Relaxed crystal structures

MnPdPt (P4/mmm), relaxed in r2SCAN:
{"group": "P4/mmm", "cell": {"a": 2.798, "c": 11.316}, "sites": [["Pt", "1a", 0, 0, 0], ["Mn", "2h", 0.5, 0.5, 0.1643], ["Pd", "2g", 0, 0, 0.3224], ["Pt", "1d", 0.5, 0.5, 0.5]]}
